Relaxed structures: P4/nmm ThOTe(001) on Fm-3m NaBr(100)

1 cell of ThOTe(001) on 1 of NaBr(100), with [010] along [011]; the film is strained by +0.8% and +0.8% in the plane and −1.0% along its normal. The learned potential PET-MAD placed the film on the substrate, for up to three pairs of terminations. DFT then relaxed up to 6 Å on each side of the interface, with the rest of the substrate held and the rest of the film rigid, and the same atoms of each slab alone.

The interface (7 Br, 7 Na, 6 O, 6 Te and 6 Th atoms), relaxed in r2SCAN+rVV10:
32
Lattice="4.165 0 0 0 4.165 0 0 0 56" pbc="T T F"
Br 2.084 2.077 7.337
Na 0.003 4.162 7.466
Na 2.091 2.085 10.328
Br 0 4.162 10.365
Na 0 0 13.298
Br 2.083 2.083 13.298
Br 0 0 16.243
Na 2.083 2.083 16.243
Na 0 0 19.188
Br 2.083 2.083 19.188
Br 0.001 0.007 22.097
Na 2.084 2.09 22.155
Na 0.002 0.013 24.953
Br 2.085 2.096 25.127
Te 0.005 0.022 28.105
Th 2.087 2.105 29.623
O 2.088 0.022 30.876
O 0.007 2.105 30.876
Th 0.006 0.022 32.132
Te 2.088 2.105 33.6
Te 0.006 0.022 35.707
Th 2.088 2.105 37.181
O 2.088 0.022 38.449
O 0.006 2.105 38.449
Th 0.006 0.022 39.717
Te 2.088 2.105 41.191
Te 0.006 0.022 43.298
Th 2.085 2.104 44.746
O 2.088 0.024 45.998
O 0.007 2.105 46
Th 0 0.023 47.22
Te 2.085 2.107 48.757

The strained slab of P4/nmm ThOTe(001) alone (6 O, 6 Te and 6 Th atoms), relaxed in r2SCAN+rVV10:
18
Lattice="4.165 0 0 0 4.165 0 0 0 34.56" pbc="T T F"
Te 0.008 0.023 6.884
Th 2.09 2.106 8.457
O 2.091 0.023 9.707
O 0.009 2.106 9.707
Th 0.009 0.023 10.964
Te 2.091 2.106 12.432
Te 0.009 0.023 14.539
Th 2.091 2.106 16.013
O 2.091 0.023 17.281
O 0.009 2.106 17.281
Th 0.009 0.023 18.549
Te 2.091 2.106 20.023
Te 0.009 0.023 22.13
Th 2.087 2.106 23.578
O 2.09 0.025 24.83
O 0.009 2.106 24.832
Th 0.003 0.025 26.052
Te 2.087 2.108 27.588
